Relaxed structures from a DFT study of the reaction Si-H + HBr → Si-Br + H2 of one molecule with one Si-H bond in hydrogenated amorphous silicon carbonitride (SiCN:H) with 39% H (modelled as Si36N22C28H54)

They can include metastable forms, forms that only their symmetry keeps from distorting, and reference structures, such as a clean host or a free molecule. Many lattices were held, and may come from another functional. Learned potentials proposed many of the starting structures, and made any amorphous part.

A cell of the film after the gas was taken out (28 C, 54 H, 22 N and 36 Si atoms), relaxed in r2SCAN+rVV10:
140
Lattice="11.5693 0.2679 -0.4327 0.2692 11.4984 0.0281 -0.4302 0.0328 11.6362" pbc="T T T"
C 7.831 11.081 0.106
Si 8.774 0.997 0.307
H 8.23 3.411 0.277
C 5.334 6.905 0.328
N 4.918 2.997 0.387
H 0.355 3.47 0.56
H 0.442 5.371 0.584
H 11.376 8.467 0.715
H 3.52 9.75 0.698
C 0.143 2.425 0.772
Si 3.371 3.686 0.941
C 7.972 2.606 0.983
H 10.977 2.715 1.142
Si 3.632 6.797 1.074
H 6.1 6.838 1.107
C 0.69 8.849 1.121
H 4.741 10.829 1.07
C 5.009 0.264 1.232
Si 1.724 1.516 1.184
Si 0.308 10.679 1.189
C 10.127 0.301 1.547
Si 6.233 3.089 1.552
Si 6.936 11.032 1.808
N 1.743 11.427 1.838
H 10.668 1.195 1.886
H 8.539 2.855 1.899
H 6.388 4.52 1.933
C 3.317 5.203 1.958
C 2.861 2.412 2.266
H 4.02 8.921 2.305
H 11.519 6.866 2.417
C 3.424 8.019 2.49
Si 4.268 1.251 2.6
H 4.234 5.052 2.557
Si 1.611 8.436 2.704
N 6.233 9.782 2.844
N 7.745 0.367 2.958
N 5.676 2.216 2.972
H 6.82 8.989 3.106
Si 9.641 11.262 3.22
H 9.587 9.774 3.289
Si 2.072 5.467 3.426
C 0.866 6.881 3.376
Si 2.073 11.318 3.517
H 5.587 6.74 3.664
N 1.415 9.763 3.816
Si 2.042 2.642 3.904
N 1.094 4.093 3.904
C 3.875 11.572 3.934
Si 6.83 1.427 3.991
Si 4.252 7.304 4.039
N 0.994 1.247 4.134
Si 5.297 10.365 4.241
H 7.267 3.604 4.274
H 0.594 7.012 4.433
N 3.292 5.898 4.648
N 7.68 2.751 4.653
H 10.718 5.7 4.677
H 1.126 9.479 4.74
N 10.496 11.707 4.788
Si 11.33 1.563 4.897
N 10.454 3.066 4.91
H 5.402 4.395 4.978
C 5.867 0.364 5.162
Si -0.065 4.196 5.241
C 4.699 8.786 5.169
H 9.505 8.62 5.256
C 3.182 2.756 5.439
Si 4.118 1.047 5.464
Si 4.017 4.517 5.501
H 8.522 5.57 5.532
Si 8.912 3.114 5.787
H 3.819 9.084 5.758
H 5.461 8.447 5.89
H 8.304 9.739 5.923
H 6.468 0.203 6.064
C 9.296 9.301 6.088
H 1.492 10.12 6.23
Si 10.618 10.611 6.228
H 0.756 8.497 6.317
C 8.616 4.863 6.363
N 0.891 4.189 6.687
N 0.693 1.425 6.798
H 1.446 5.037 6.82
C 0.755 9.503 6.763
Si 1.861 2.757 6.873
H 7.676 4.89 6.93
N 3.772 0.27 6.954
H 9.415 5.222 7.022
H 9.257 8.703 7.005
H 4.471 10.843 7.014
N 8.488 2.083 7.176
N 4.022 4.922 7.18
H 7.525 2.422 7.318
H 4.128 5.896 7.445
C 10.591 11.483 7.917
H 5.454 2.883 7.969
H 7.146 10.985 7.96
H 2.85 8.628 8.311
Si 0.291 0.82 8.353
Si 8.77 0.907 8.419
Si 4.275 3.71 8.386
Si 1.629 9.486 8.412
Si 3.255 0.761 8.503
C 2.772 2.597 8.486
H 0.697 6.049 8.718
N 7.714 11.316 8.735
H 11.205 4.988 8.787
C 2.012 11.246 8.897
H 10.823 6.675 9.227
H 9.235 8.598 9.185
H 5.536 1.098 9.327
Si 10.868 10.336 9.441
N 0.146 2.148 9.531
C 0.062 5.681 9.529
H 4.608 4.379 9.659
N 0.581 8.867 9.68
C 4.63 0.686 9.777
H 6.618 9.261 9.859
C 9.365 9.349 9.98
H 5.128 11.126 10.004
H 8.475 2.641 10.086
Si 1.743 2.675 10.056
Si 7.736 10.217 10.117
C 8.955 1.654 10.177
Si 10.756 1.815 10.444
H 3.539 9.443 10.644
Si 1.869 11.247 10.727
H 9.627 8.786 10.882
N 1.962 4.054 11.119
Si 1.012 5.512 11.109
C 0.006 11.271 11.092
H 5.067 6.124 11.249
Si 1.33 8.5 11.241
C 2.271 1.359 11.261
C 2.719 9.709 11.32
H 6.574 11.665 11.268
Si 4.108 1.38 11.439
N 1.968 6.912 11.446
H 5.043 7.888 11.437
